Relaxed structures from a DFT study of these cases:
- an O vacancy with added S near the interface of amorphous HfO2 on amorphous In2O3
- an O vacancy near the interface of amorphous HfO2 on amorphous In2O3

They can include metastable forms and reference structures, such as a clean host or a free molecule. Learned potentials proposed many of the starting structures, and made any amorphous part.

A periodic cell (Hf40In52O157S, charge +4), relaxed in r2SCAN:
250
Lattice="11 0 0 0 11 0 0 0 26.2338" pbc="T T T"
O 10.834 9.495 0.022
O 9.476 7.147 0.296
Hf 7.652 8.132 0.273
O 5.747 9.407 0.294
Hf 5.652 5.421 0.361
O 1.012 0.849 0.542
O 10.924 4.576 0.506
O 3.918 6.352 0.491
In 1.792 5.657 0.646
In 9.745 0.219 0.657
O 7.67 0.876 0.728
O 2.686 3.664 0.97
O 2.724 9.758 1.075
In 4.076 8.232 1.326
In 5.694 0.297 1.417
In 0.734 2.863 1.362
O 3.771 1.283 1.595
O 6.593 7.032 1.618
O 8.65 9.368 1.661
O 9.875 1.971 1.895
In 10.783 8.34 1.896
O 1.669 7.346 2.045
In 7.906 2.866 2.063
O 5.618 4.548 2.133
In 2.118 0.183 2.464
O 6.109 1.974 2.653
In 4.213 3.048 2.71
O 1.083 4.854 2.891
O 0.22 10.194 3.063
O 8.238 4.682 3.162
O 1.366 1.992 3.259
O 4.33 7.48 3.325
O 5.661 10.18 3.283
In 7.538 9.224 3.366
In 6.426 5.992 3.469
In 10.177 5.344 3.561
O 10.127 7.457 3.72
In 2.413 6.454 3.793
In 10.313 1.454 3.933
O 8.286 1.989 4.091
O 3.558 4.523 4.162
O 7.236 7.594 4.5
O 2.726 10.571 4.482
In 6.384 0.959 4.575
In 1.641 3.616 4.628
O 4.368 2.011 4.655
O 10.492 3.468 4.769
In 4.293 9.06 4.769
In 0.852 9.579 5.009
O 7.974 10.453 4.951
In 8.267 3.693 5.347
O 2.306 8.054 5.27
O 6.41 5.071 5.407
O 1.403 5.583 5.589
In 9.031 7.543 5.625
O 10.827 0.49 5.691
O 9.281 5.517 5.682
In 4.829 3.728 5.812
In 3.269 0.866 6.122
O 5.174 10.724 6.138
O 6.732 2.478 6.176
O 1.918 2.577 6.438
O 4.707 7.922 6.527
O 10.444 8.897 6.466
In 9.115 10.588 6.638
In 10.868 4.869 6.916
In 2.705 6.737 6.995
In 6.071 6.368 7.116
O 7.656 7.891 7.226
O 4.247 5.195 7.279
In 0.438 1.594 7.542
O 4.294 2.311 7.47
O 9.795 3.077 7.485
O 1.991 10.871 7.629
In 5.83 9.367 7.738
In 6.124 1.393 7.818
O 7.529 10.808 8.007
O 1.622 4.977 8.17
O 10.309 6.468 8.171
O 10.282 0.075 8.397
In 3.039 3.585 8.486
O 7.381 5.214 8.594
In 0.527 9.255 8.551
O 1.864 7.685 8.655
In 8.552 7.091 8.958
O 5.729 7.671 9.004
O 4.854 10.956 8.991
In 8.775 3.492 9.299
O 1.625 2.137 9.415
O 6.753 2.448 9.543
In 2.798 0.292 9.585
In 0.762 6.058 9.698
O 9.72 8.824 9.69
In 8.852 10.832 9.941
O 10.398 4.47 10.12
In 6.117 4.577 10.133
O 4.171 4.101 10.164
O 1.455 9.971 10.503
O 9.456 1.834 10.641
O 6.991 10.135 10.689
In 5.778 0.856 10.764
In 6.199 8.166 10.872
O 8.074 7.165 11.035
In 0.425 2.906 11.061
O 7.789 4.265 11.334
O 3.797 0.906 11.35
O 1.645 4.686 11.525
O 0.496 7.133 11.478
O 3.542 7.263 11.781
In 9.741 8.267 11.795
In 3.618 5.13 11.886
O 5.703 6.066 11.893
In 1.973 8.601 11.954
O 9.243 10.311 12.082
In 8.404 2.609 12.406
O 6.81 1.266 12.496
O 1.101 1.638 12.801
In 7.728 5.807 12.763
O 10.273 3.662 12.906
In 0.204 5.523 12.949
O 6.195 8.776 12.872
In 3.224 1.869 13.04
O 4.409 3.539 13.155
In 10.733 0.006 13.325
In 7.42 10.426 13.257
O 9.474 6.827 13.399
O 0.279 9.005 13.449
Hf 4.75 7.547 13.471
O 3.254 8.948 13.637
O 9.373 1.554 14.039
O 7.275 3.685 14.19
O 1.514 4.049 14.299
O 3.885 5.873 14.296
O 6.482 6.247 14.423
Hf 0.183 2.636 14.647
O 3.833 0.689 14.658
O 8.654 9.314 14.738
Hf 5.338 4.341 14.796
O 0.718 6.468 14.805
In 2.429 10.141 15.09
O 0.709 0.445 15.199
O 6.998 0.511 15.163
Hf 10.389 8.042 15.203
Hf 2.316 5.424 15.512
O 5.394 8.277 15.451
Hf 8.05 2.347 15.581
O 9.736 3.702 15.675
O 3.553 3.745 15.94
O 1.252 8.706 16.005
O 9.033 6.558 16.136
O 5.949 2.756 16.212
Hf 5.032 0.987 16.252
Hf 7.032 6.887 16.355
Hf 8.14 10.241 16.524
O 9.258 0.956 16.616
O 0.899 2.465 16.619
O 5.623 5.387 16.65
S 4.429 8.72 16.616
O 3.478 7.44 16.785
O 9.911 9.23 16.951
Hf 9.355 4.847 17.282
O 7.247 8.559 17.345
O 1.756 5.084 17.388
O 6.221 10.931 17.448
Hf 0.127 0.78 17.464
O 3.489 0.984 17.517
O 8.018 3.334 17.465
Hf 2.539 3.144 17.68
Hf 1.886 8.297 17.855
Hf 6.223 4.082 18.023
O 0.242 7.199 18.122
O 7.562 5.745 18.168
O 1.112 10.159 18.293
O 4.427 3.284 18.549
O 10.545 4.381 18.765
O 8.429 10.296 18.788
O 1.494 1.678 18.946
Hf 9.955 8.731 19.015
O 10.071 1.489 19.081
Hf 6.449 9.723 19.073
O 3.224 9.157 19.181
O 2.782 6.669 19.365
O 5.757 7.906 19.427
Hf 2.885 0.175 19.474
Hf 1.022 5.748 19.456
O 2.126 3.934 19.639
O 8.768 7.447 19.81
O 4.944 10.828 19.897
O 6.053 4.532 20.051
Hf 0.178 2.886 20.164
Hf 7.03 6.471 20.274
Hf 8.864 0.589 20.485
Hf 3.922 7.729 20.536
O 10.351 10.008 20.488
O 7.152 1.832 20.606
Hf 4.09 3.602 20.551
O 0.297 7.545 20.582
O 3.572 1.685 20.851
O 7.144 10.235 21.032
O 0.195 4.904 21.183
O 8.412 5.162 21.201
O 1.868 10.734 21.238
O 9.534 2.478 21.352
O 5.346 6.694 21.493
Hf 5.628 0.768 21.606
Hf 7.429 3.523 21.841
Hf 0.761 9.133 21.847
O 3.176 4.745 21.907
Hf 9.799 6.552 21.933
O 1.044 2.473 21.99
O 2.671 8.099 22.036
O 5.345 2.853 22.143
O 7.736 7.538 22.055
O 9.184 0.18 22.459
O 9.92 8.529 22.709
O 4.202 10.899 22.725
Hf 2.447 1.076 22.83
Hf 7.977 9.568 22.926
Hf 1.285 4.436 23.017
O 6.395 4.846 23.111
O 0.652 6.48 23.108
Hf 10.178 1.796 23.329
Hf 6.345 6.852 23.416
O 6.712 0.351 23.509
O 8.159 2.826 23.533
Hf 4.38 4.426 23.611
O 6.074 8.88 23.599
O 0.76 0.571 23.802
O 2.957 2.845 23.776
O 9.25 6.245 23.927
O 4.447 6.47 23.926
O 1.077 9.022 23.89
O 10.738 3.668 24.031
Hf 2.52 7.301 24.037
O 2.458 5.209 24.478
Hf 4.951 10.299 24.566
O 3.1 0.478 24.842
Hf 10.398 7.886 24.762
O 8.498 9.014 24.829
O 3.434 8.92 24.943
O 9.314 1.18 25.062
Hf 7.369 1.807 25.13
In 9.385 4.748 25.39
O 6.848 6.574 25.376
O 5.008 3.861 25.456
O 5.447 1.097 25.602
O 1.179 7.246 25.619
Hf 1.706 10.186 25.552
In 3.557 2.263 25.876
O 7.761 3.654 26.226

A periodic cell (Hf40In52O157S, charge +2), relaxed in r2SCAN:
250
Lattice="11 0 0 0 11 0 0 0 26.2338" pbc="T T T"
O 7.808 3.739 0.007
Hf 7.743 8.156 0.227
Hf 5.757 5.408 0.345
O 9.564 7.185 0.283
O 5.857 9.449 0.282
O 0.099 4.582 0.407
In 1.916 5.707 0.482
O 4.037 6.379 0.474
In 9.84 0.29 0.615
O 1.072 0.815 0.619
O 7.725 0.96 0.732
O 2.784 3.691 0.995
O 2.824 9.652 1.122
In 5.758 0.324 1.426
In 4.324 8.233 1.369
In 0.821 2.925 1.46
O 3.807 1.262 1.606
O 6.641 7.077 1.612
O 8.679 9.39 1.651
O 9.937 2.019 1.908
In 10.769 8.306 1.898
O 1.58 7.202 2.024
In 7.941 2.849 2.087
O 5.643 4.549 2.127
In 2.157 0.132 2.475
O 6.127 1.978 2.695
In 4.229 3.036 2.732
O 1.036 4.712 2.93
O 8.277 4.671 3.13
O 0.251 10.131 3.064
O 5.676 10.133 3.249
O 1.403 1.93 3.319
O 4.33 7.44 3.349
In 7.56 9.17 3.35
In 6.5 5.927 3.477
In 10.19 5.323 3.649
O 10.059 7.447 3.738
In 2.405 6.385 3.751
In 10.327 1.419 3.94
O 8.29 1.939 4.11
O 3.539 4.481 4.184
O 7.188 7.566 4.509
O 2.719 10.512 4.509
In 6.369 0.898 4.606
O 4.361 1.954 4.674
In 1.622 3.57 4.693
O 10.468 3.401 4.831
In 4.284 8.997 4.818
In 0.827 9.526 5.027
O 7.938 10.387 4.973
O 2.284 7.988 5.234
O 6.421 4.983 5.424
In 8.293 3.576 5.469
O 1.301 5.56 5.556
O 10.773 0.421 5.698
O 9.239 5.475 5.682
In 8.97 7.501 5.671
In 4.832 3.658 5.834
In 3.239 0.805 6.155
O 6.722 2.361 6.235
O 5.135 10.636 6.172
O 1.88 2.509 6.473
O 10.407 8.842 6.485
O 4.638 7.864 6.609
In 9.05 10.524 6.677
In 10.785 4.859 6.967
In 2.643 6.681 6.964
In 6.013 6.292 7.149
O 4.186 5.139 7.244
O 7.577 7.833 7.223
In 0.37 1.529 7.548
O 4.258 2.271 7.481
O 9.683 3.04 7.455
O 1.927 10.826 7.639
In 6.053 1.321 7.901
In 5.747 9.288 7.862
O 1.573 4.946 8.116
O 7.448 10.718 8.072
O 10.118 6.385 8.274
O 10.181 0.039 8.418
In 2.978 3.541 8.503
O 7.301 5.102 8.581
O 1.764 7.629 8.597
In 0.436 9.217 8.579
O 4.753 10.907 9.04
In 8.32 7.072 9.057
O 5.833 7.598 9.116
In 8.749 3.452 9.331
O 1.558 2.087 9.385
In 2.717 0.27 9.635
O 6.668 2.319 9.641
In 0.715 6.002 9.676
O 9.586 8.795 9.673
In 8.662 10.758 9.987
O 10.459 4.33 10.073
O 4.082 4.095 10.15
In 6.071 4.422 10.154
O 1.403 9.891 10.464
O 9.375 1.745 10.613
O 6.76 9.99 10.827
In 5.628 0.766 10.907
In 0.415 2.789 11.087
O 7.906 7.193 11.145
In 5.834 7.986 11.141
O 7.85 4.217 11.285
O 3.644 0.961 11.431
O 0.467 7.104 11.418
O 1.683 4.685 11.469
O 5.705 5.821 11.746
In 9.657 8.215 11.742
In 3.655 5.175 11.937
O 3.688 7.437 11.932
In 1.937 8.599 11.982
O 9.063 10.251 12.099
In 8.345 2.539 12.367
O 6.755 1.197 12.579
O 0.983 1.494 12.751
In 0.166 5.433 12.806
In 7.602 5.742 12.809
O 10.266 3.592 12.857
In 3.088 1.99 13.174
O 4.515 3.468 13.155
O 5.91 8.733 13.157
O 9.413 6.74 13.343
O 0.144 8.919 13.262
In 7.282 10.311 13.335
In 10.542 10.918 13.375
O 3 9.139 13.77
O 9.275 1.58 14.02
O 7.288 3.817 14.145
O 3.813 5.765 14.074
Hf 4.385 7.734 14.085
O 1.662 3.772 14.16
O 6.382 6.338 14.529
Hf 0.157 2.592 14.624
O 0.641 6.272 14.659
O 3.739 0.855 14.829
Hf 5.309 4.358 14.798
O 8.832 9.432 14.835
Hf 10.342 7.885 14.979
O 0.527 0.499 15.14
O 7.009 0.492 15.253
In 2.284 10.366 15.283
Hf 8.048 2.448 15.548
Hf 2.273 5.366 15.493
O 9.788 3.787 15.623
O 0.971 8.69 15.799
O 5.315 8.357 15.861
O 3.585 3.799 15.966
O 9.002 6.648 16.141
O 3.034 7.13 16.086
O 5.994 2.789 16.204
Hf 5.148 0.924 16.347
Hf 6.95 6.963 16.46
O 9.304 1.195 16.593
O 0.984 2.411 16.593
Hf 8.276 10.443 16.634
O 5.621 5.414 16.705
S 4.394 9.37 16.789
Hf 9.427 4.914 17.247
O 7.429 8.711 17.273
O 10.198 9.816 17.271
O 8.08 3.433 17.419
O 1.629 4.991 17.353
Hf 0.147 0.745 17.457
Hf 2.032 8.235 17.458
O 1.837 10.438 17.51
O 6.457 0.16 17.728
O 3.766 1.195 17.736
Hf 2.598 3.11 17.67
Hf 6.288 4.148 18.029
O 0.283 7.279 18.039
O 7.642 5.8 18.196
O 4.451 3.532 18.535
O 10.54 4.463 18.815
O 8.481 10.429 18.854
O 1.5 1.604 18.997
O 5.687 7.691 19.037
Hf 9.961 8.736 18.999
O 10.094 1.582 19.081
O 2.879 6.751 19.118
Hf 6.604 9.563 19.053
Hf 2.874 0.109 19.389
Hf 1.118 5.807 19.358
O 2.319 9.12 19.506
O 2.164 3.913 19.62
O 8.253 8.016 19.649
O 4.748 10.099 20.026
O 6.122 4.545 20.112
Hf 0.23 2.944 20.15
Hf 7.019 6.562 20.282
Hf 3.969 8.012 20.275
O 10.584 10.051 20.304
Hf 8.886 0.673 20.428
Hf 4.176 3.568 20.517
O 0.073 7.438 20.504
O 3.906 1.575 20.604
O 7.166 1.845 20.592
O 7.145 10.26 21.044
O 8.512 5.244 21.094
O 0.337 4.92 21.198
O 1.923 10.872 21.331
O 9.553 2.578 21.35
O 5.412 7.085 21.432
Hf 5.655 0.706 21.584
Hf 0.943 9.11 21.643
Hf 7.489 3.579 21.754
O 3.259 4.705 21.902
O 2.74 8.005 21.921
O 1.11 2.48 21.994
Hf 9.914 6.486 22.014
O 7.883 7.518 22.093
O 5.398 2.852 22.178
O 9.292 0.194 22.375
O 10.059 8.559 22.651
O 4.235 10.989 22.782
Hf 2.403 1.063 22.943
O 6.438 4.962 22.947
Hf 8.107 9.584 22.877
Hf 1.38 4.433 23.005
O 0.752 6.504 23.118
Hf 10.19 1.859 23.312
Hf 6.365 6.948 23.377
O 6.765 0.428 23.485
O 8.159 2.913 23.512
Hf 4.476 4.416 23.562
O 6.2 8.958 23.61
O 3.007 2.862 23.809
O 1.225 9.13 23.753
O 0.748 0.701 23.943
O 4.501 6.468 23.851
Hf 2.627 7.352 23.925
O 10.762 3.732 23.971
O 9.382 6.298 24.003
O 2.523 5.255 24.492
Hf 5.032 10.35 24.561
Hf 10.514 7.974 24.701
O 8.604 9.058 24.796
O 3.127 0.455 24.927
O 3.569 8.927 24.884
O 9.309 1.237 25.034
Hf 7.386 1.887 25.102
O 6.896 6.613 25.341
O 5.114 3.866 25.415
In 9.473 4.788 25.427
O 5.492 1.135 25.615
O 1.333 7.445 25.569
Hf 1.812 10.076 25.607
In 3.599 2.276 25.891
O 10.883 9.525 26.23

A periodic cell (Hf40In52O157S, charge +3, net moment 1 μB), relaxed in r2SCAN:
250
Lattice="11 0 0 0 11 0 0 0 26.2338" pbc="T T T"
O 10.845 9.466 0.032
Hf 7.68 8.132 0.226
Hf 5.542 5.466 0.334
O 9.486 7.14 0.304
O 5.818 9.467 0.261
O 10.935 4.532 0.493
In 9.75 0.186 0.614
O 1.055 0.769 0.563
In 1.801 5.61 0.57
O 3.845 6.427 0.574
O 7.695 0.863 0.721
O 2.684 3.629 0.983
O 2.69 9.559 1.205
In 0.734 2.779 1.266
In 5.736 0.334 1.398
In 4.348 8.286 1.41
O 3.782 1.235 1.59
O 6.455 7.202 1.661
O 8.628 9.354 1.674
O 9.883 1.929 1.861
In 10.645 8.377 1.922
In 7.933 2.88 2.04
O 5.578 4.591 2.107
O 1.482 7.255 2.122
In 2.131 0.151 2.475
O 6.119 2.006 2.643
In 4.197 3.039 2.695
O 1.114 5.094 2.852
O 8.264 4.761 2.976
O 0.201 10.207 3.084
O 1.391 2.035 3.208
O 5.612 10.154 3.228
In 6.51 5.937 3.446
O 4.264 7.522 3.404
In 7.468 9.171 3.358
In 10.148 5.371 3.56
O 10.044 7.48 3.744
In 10.312 1.441 3.885
In 2.469 6.473 3.891
O 8.288 2.048 4.094
O 3.531 4.499 4.162
O 7.195 7.559 4.526
O 2.683 10.583 4.502
In 6.372 0.964 4.565
O 4.362 1.996 4.641
O 10.508 3.485 4.606
In 1.621 3.628 4.637
In 4.26 9.084 4.844
O 7.939 10.466 4.896
In 0.816 9.603 5.049
O 2.264 8.073 5.334
O 6.454 5.006 5.397
In 8.331 3.608 5.51
O 1.374 5.574 5.604
O 10.756 0.505 5.676
O 9.299 5.486 5.671
In 8.998 7.516 5.662
In 4.839 3.707 5.805
In 3.235 0.872 6.136
O 5.133 10.695 6.139
O 6.717 2.407 6.205
O 1.855 2.568 6.429
O 10.393 8.904 6.47
O 4.672 7.908 6.585
In 9.043 10.581 6.623
In 10.85 4.924 7.007
In 6.058 6.332 7.117
In 2.699 6.747 7.052
O 4.234 5.18 7.237
O 7.628 7.862 7.23
O 9.691 3.094 7.362
In 0.384 1.569 7.538
O 4.249 2.317 7.451
O 1.923 10.866 7.605
In 6.049 1.353 7.847
In 5.786 9.327 7.833
O 7.462 10.77 7.997
O 1.638 5.03 8.169
O 10.249 6.515 8.231
O 10.194 0.07 8.385
In 3.006 3.583 8.505
O 7.35 5.146 8.574
In 0.436 9.23 8.579
O 1.827 7.702 8.685
In 8.441 7.083 9.024
O 5.787 7.584 9.03
O 4.757 10.932 8.973
In 8.718 3.438 9.284
O 1.577 2.132 9.374
In 2.718 0.285 9.591
O 6.679 2.382 9.571
In 0.749 6.05 9.744
O 9.646 8.814 9.713
O 10.454 4.351 9.904
In 8.735 10.782 9.955
O 4.108 4.15 10.156
In 6.087 4.515 10.157
O 1.383 9.963 10.494
O 9.393 1.788 10.602
O 6.84 10.012 10.627
In 5.694 0.763 10.806
In 5.991 8.018 10.988
In 0.394 2.899 11.056
O 7.992 7.161 11.09
O 3.713 0.93 11.347
O 7.837 4.238 11.277
O 1.634 4.734 11.485
O 0.475 7.131 11.501
O 5.717 5.915 11.821
O 3.668 7.415 11.794
In 9.676 8.234 11.828
In 3.622 5.201 11.929
In 1.951 8.615 11.959
O 9.123 10.291 12.077
In 8.352 2.574 12.379
O 6.778 1.203 12.494
O 1.041 1.612 12.727
O 10.24 3.657 12.834
In 7.676 5.744 12.808
In 3.157 1.952 13.044
In 0.206 5.5 13.002
O 6.089 8.76 12.951
O 4.452 3.523 13.115
In 10.649 0.002 13.28
In 7.358 10.377 13.325
O 9.43 6.77 13.408
O 0.181 8.993 13.374
Hf 4.615 7.673 13.742
O 3.15 9.069 13.669
O 9.309 1.575 14.016
O 3.791 5.824 14.133
O 7.276 3.765 14.159
O 1.512 3.997 14.22
O 6.385 6.338 14.457
Hf 0.167 2.639 14.614
O 3.78 0.874 14.703
Hf 5.277 4.357 14.787
O 8.659 9.344 14.771
O 0.637 6.429 14.859
O 0.623 0.502 15.113
In 2.385 10.325 15.102
O 6.978 0.47 15.195
Hf 10.381 8.059 15.199
Hf 8.037 2.379 15.575
Hf 2.289 5.461 15.612
O 5.207 8.33 15.64
O 9.746 3.723 15.668
O 1.178 8.819 15.875
O 3.554 3.799 15.962
O 5.963 2.782 16.169
O 8.969 6.608 16.185
Hf 5.106 0.933 16.298
Hf 6.942 6.947 16.383
O 3.103 6.986 16.54
O 9.278 1.006 16.596
O 0.956 2.42 16.575
S 4.437 9.409 16.612
Hf 8.197 10.288 16.587
O 5.617 5.398 16.655
O 9.914 9.197 16.994
Hf 9.364 4.88 17.279
O 7.132 8.67 17.326
O 8.031 3.379 17.45
O 1.6 4.904 17.428
Hf 0.148 0.816 17.462
O 6.508 0.281 17.65
O 3.586 0.998 17.594
Hf 2.151 8.309 17.574
Hf 2.56 3.103 17.687
Hf 6.222 4.094 18.009
O 0.493 7.282 18.128
O 1.315 10.279 18.077
O 7.532 5.786 18.188
O 4.435 3.33 18.554
O 10.491 4.441 18.836
O 8.513 10.202 18.848
O 1.479 1.674 18.96
Hf 10.107 8.67 19.015
Hf 6.466 9.78 19.049
O 10.063 1.51 19.078
Hf 1.138 5.75 19.42
O 3.033 9.027 19.357
Hf 2.849 0.109 19.45
O 3.041 6.352 19.511
O 5.784 7.923 19.454
O 2.126 3.872 19.679
O 8.924 7.352 19.826
O 4.891 10.745 19.903
O 6.1 4.519 20.064
Hf 0.179 2.914 20.159
Hf 7.082 6.473 20.237
O 10.498 9.993 20.444
Hf 8.892 0.562 20.458
Hf 4.083 3.627 20.54
O 7.176 1.8 20.613
O 0.391 7.496 20.618
Hf 3.976 7.653 20.565
O 3.616 1.687 20.828
O 7.138 10.234 21.026
O 0.253 4.922 21.204
O 8.414 5.168 21.247
O 1.911 10.74 21.285
O 9.543 2.484 21.351
Hf 5.599 0.769 21.552
O 5.446 6.643 21.552
Hf 7.449 3.501 21.822
Hf 0.849 9.098 21.841
Hf 9.845 6.555 21.882
O 1.051 2.47 22.012
O 3.189 4.719 21.979
O 7.79 7.579 22.026
O 5.361 2.856 22.14
O 2.74 8.02 22.11
O 9.226 0.151 22.419
O 9.986 8.53 22.701
O 4.229 10.911 22.745
Hf 2.448 1.06 22.852
Hf 7.998 9.559 22.902
Hf 1.297 4.44 23.029
O 6.454 4.775 23.199
O 0.619 6.461 23.209
Hf 10.207 1.782 23.297
Hf 6.471 6.788 23.413
O 6.742 0.309 23.511
O 8.192 2.785 23.513
Hf 4.433 4.386 23.613
O 6.125 8.819 23.644
O 0.774 0.564 23.814
O 2.993 2.81 23.824
O 9.187 6.26 23.919
O 1.143 9 23.905
O 10.751 3.649 24.044
O 4.552 6.411 24.026
Hf 2.61 7.282 24.077
O 2.473 5.201 24.525
Hf 5.005 10.293 24.542
Hf 10.442 7.849 24.73
O 8.543 9.006 24.821
O 3.11 0.401 24.892
O 9.343 1.139 25.036
O 3.512 8.885 24.986
Hf 7.408 1.777 25.097
In 9.38 4.726 25.354
O 6.875 6.537 25.445
O 4.973 3.866 25.51
O 5.467 1.116 25.579
Hf 1.772 10.064 25.61
O 1.234 7.291 25.662
In 3.569 2.221 25.871
O 7.812 3.588 26.193

A periodic cell (Hf40In52O157S), relaxed in r2SCAN:
250
Lattice="11 0 0 0 11 0 0 0 26.2338" pbc="T T T"
O 10.891 9.524 0.032
Hf 7.711 8.211 0.218
O 5.873 9.526 0.223
Hf 5.489 5.575 0.304
O 9.518 7.19 0.27
O 10.985 4.61 0.418
In 9.836 0.271 0.624
O 1.079 0.857 0.578
O 3.837 6.573 0.601
O 7.738 0.912 0.738
In 1.767 5.763 0.699
O 2.72 3.733 1
O 2.829 9.702 1.15
In 5.742 0.395 1.377
In 0.768 2.941 1.413
O 3.788 1.317 1.586
In 4.404 8.385 1.55
O 6.484 7.317 1.705
O 8.677 9.388 1.665
O 9.912 2.019 1.879
In 10.693 8.383 1.946
In 7.937 2.906 2.04
O 5.565 4.684 2.074
O 1.473 7.321 2.177
In 2.147 0.181 2.475
O 6.104 2.064 2.639
In 4.192 3.125 2.682
O 1.01 4.795 2.883
O 8.224 4.746 3.079
O 5.602 10.117 3.122
O 0.21 10.22 3.098
O 1.373 1.981 3.287
In 7.475 9.141 3.317
In 6.449 5.982 3.478
O 4.279 7.498 3.491
In 10.145 5.364 3.628
O 9.927 7.471 3.736
In 2.372 6.481 3.849
In 10.291 1.437 3.901
O 8.259 2.005 4.073
O 3.495 4.556 4.166
In 6.337 0.952 4.545
O 2.704 10.543 4.483
O 4.307 2.041 4.598
O 7.112 7.605 4.578
O 10.435 3.445 4.749
In 1.584 3.625 4.657
O 7.931 10.444 4.852
In 4.285 9.052 4.953
In 0.834 9.611 5.073
O 6.396 5.03 5.419
O 2.265 8.06 5.37
In 8.274 3.602 5.472
O 1.263 5.598 5.571
O 10.738 0.477 5.676
O 9.223 5.489 5.707
In 8.92 7.515 5.687
In 4.794 3.711 5.798
In 3.218 0.877 6.092
O 5.136 10.769 6.057
O 6.666 2.416 6.177
O 1.827 2.554 6.438
O 10.367 8.869 6.456
In 9.025 10.569 6.59
O 4.677 7.965 6.732
In 10.767 4.868 7.008
In 2.632 6.711 7.041
O 4.151 5.17 7.215
In 5.989 6.291 7.183
O 7.586 7.82 7.312
O 4.219 2.316 7.442
O 9.647 3.021 7.394
In 0.344 1.534 7.535
O 1.887 10.847 7.519
In 5.997 1.301 7.801
O 7.458 10.789 7.929
O 1.567 4.97 8.131
In 5.892 9.223 8.098
O 10.177 6.441 8.28
O 10.168 0.003 8.382
In 2.949 3.543 8.514
O 7.323 5.026 8.591
In 0.355 9.139 8.562
O 1.77 7.632 8.68
O 4.672 10.866 8.887
In 8.355 6.977 9.099
O 5.754 7.336 9.127
In 8.685 3.327 9.304
O 1.518 2.089 9.367
In 2.649 0.242 9.515
O 6.635 2.246 9.575
O 9.59 8.738 9.715
In 0.717 5.961 9.75
O 10.42 4.264 9.932
In 8.684 10.693 9.957
O 4.031 4.166 10.145
In 6.037 4.35 10.158
O 6.74 9.724 10.224
O 1.341 9.902 10.39
O 9.361 1.678 10.625
In 5.622 0.446 10.772
In 0.348 2.83 11.107
In 5.789 7.813 11.116
O 7.933 7.127 11.168
O 3.666 0.886 11.252
O 7.822 4.075 11.274
O 1.63 4.699 11.481
O 0.451 7.102 11.463
O 5.745 5.752 11.78
In 9.649 8.198 11.828
In 1.896 8.628 11.918
In 3.635 5.219 11.991
O 3.599 7.373 11.998
O 8.92 10.179 12.1
O 6.738 0.897 12.388
In 8.228 2.361 12.378
In 7.764 5.625 12.715
O 5.544 9.084 12.723
O 1.034 1.607 12.78
In 3.157 1.923 12.944
O 10.2 3.659 12.855
In 0.229 5.49 12.986
O 4.419 3.512 13.073
O 0.132 8.953 13.317
O 9.463 6.743 13.419
In 7.148 10.141 13.471
In 10.354 10.834 13.541
O 2.942 9.347 13.556
O 9.315 1.556 14.035
O 7.114 3.15 14.057
Hf 4.337 7.952 14.149
O 1.525 4.046 14.216
O 4.034 5.855 14.163
Hf 0.159 2.666 14.562
O 6.935 5.568 14.598
O 3.772 1.068 14.726
O 8.824 9.451 14.748
Hf 5.381 4.207 14.755
O 0.744 6.446 14.815
O 6.18 8.023 14.885
In 2.336 10.524 15.096
O 6.969 0.396 15.245
O 0.546 0.579 15.192
Hf 10.426 7.984 15.192
Hf 2.423 5.441 15.53
Hf 8.034 2.297 15.639
O 9.691 3.691 15.645
O 1.115 8.914 15.807
O 3.587 3.775 15.952
O 3.165 7.231 16.069
O 9.12 6.589 16.231
Hf 7.027 6.874 16.234
Hf 5.072 0.938 16.334
O 5.994 2.788 16.291
S 4.32 9.574 16.369
O 9.277 0.927 16.646
O 0.946 2.542 16.595
Hf 8.193 10.21 16.621
O 5.606 5.462 16.675
O 9.903 9.105 17.023
Hf 9.375 4.848 17.285
O 7.131 8.611 17.343
Hf 0.173 0.901 17.45
O 1.832 5.098 17.429
Hf 2.23 8.432 17.397
O 8.054 3.354 17.506
O 6.488 0.24 17.68
O 3.637 1.227 17.694
Hf 2.605 3.158 17.697
O 1.427 10.374 17.946
Hf 6.252 4.159 18.009
O 0.66 7.385 18.136
O 7.613 5.755 18.239
O 4.438 3.52 18.575
O 10.618 4.502 18.775
O 8.541 10.192 18.863
O 1.479 1.703 18.981
Hf 10.171 8.662 19.012
O 10.061 1.587 19.066
Hf 6.503 9.759 19.051
O 3.034 9.01 19.287
Hf 2.889 0.132 19.403
Hf 1.244 5.821 19.406
O 5.815 7.92 19.479
O 3.182 6.287 19.619
O 2.138 3.904 19.682
O 9.001 7.344 19.851
O 4.897 10.701 19.923
O 6.15 4.545 20.11
Hf 0.211 2.974 20.151
Hf 7.125 6.484 20.236
Hf 8.917 0.601 20.43
O 10.577 10.042 20.39
Hf 4.113 3.705 20.546
O 7.201 1.831 20.606
O 0.457 7.537 20.62
Hf 4.026 7.709 20.574
O 3.682 1.734 20.78
O 7.163 10.272 21.022
O 0.291 4.98 21.189
O 9.568 2.535 21.344
O 8.45 5.2 21.279
O 1.98 10.778 21.262
Hf 5.612 0.805 21.524
O 5.481 6.679 21.591
Hf 7.466 3.534 21.819
Hf 0.897 9.151 21.83
Hf 9.884 6.6 21.869
O 1.087 2.52 22
O 3.208 4.758 21.999
O 7.821 7.634 22.007
O 2.775 8.057 22.12
O 5.383 2.893 22.151
O 9.266 0.188 22.381
O 10.023 8.585 22.676
O 4.264 10.972 22.745
Hf 2.481 1.112 22.842
Hf 8.024 9.605 22.888
Hf 1.319 4.495 23.034
O 6.49 4.803 23.221
O 0.616 6.502 23.228
Hf 10.229 1.827 23.281
Hf 6.547 6.815 23.423
O 6.782 0.338 23.512
O 8.209 2.798 23.503
Hf 4.457 4.434 23.625
O 6.162 8.849 23.641
O 0.802 0.61 23.779
O 3.007 2.86 23.832
O 9.162 6.328 23.898
O 1.176 9.055 23.893
O 10.747 3.7 24.005
O 4.623 6.444 24.101
Hf 2.652 7.329 24.094
O 2.511 5.261 24.502
Hf 5.044 10.334 24.544
Hf 10.475 7.915 24.722
O 8.582 9.062 24.807
O 3.133 0.464 24.879
O 3.548 8.951 24.937
O 9.375 1.15 25.016
Hf 7.448 1.807 25.101
In 9.402 4.799 25.342
O 4.976 3.928 25.528
O 6.91 6.586 25.481
O 5.493 1.178 25.571
Hf 1.819 10.113 25.621
O 1.274 7.372 25.652
In 3.55 2.282 25.884
O 7.876 3.605 26.181
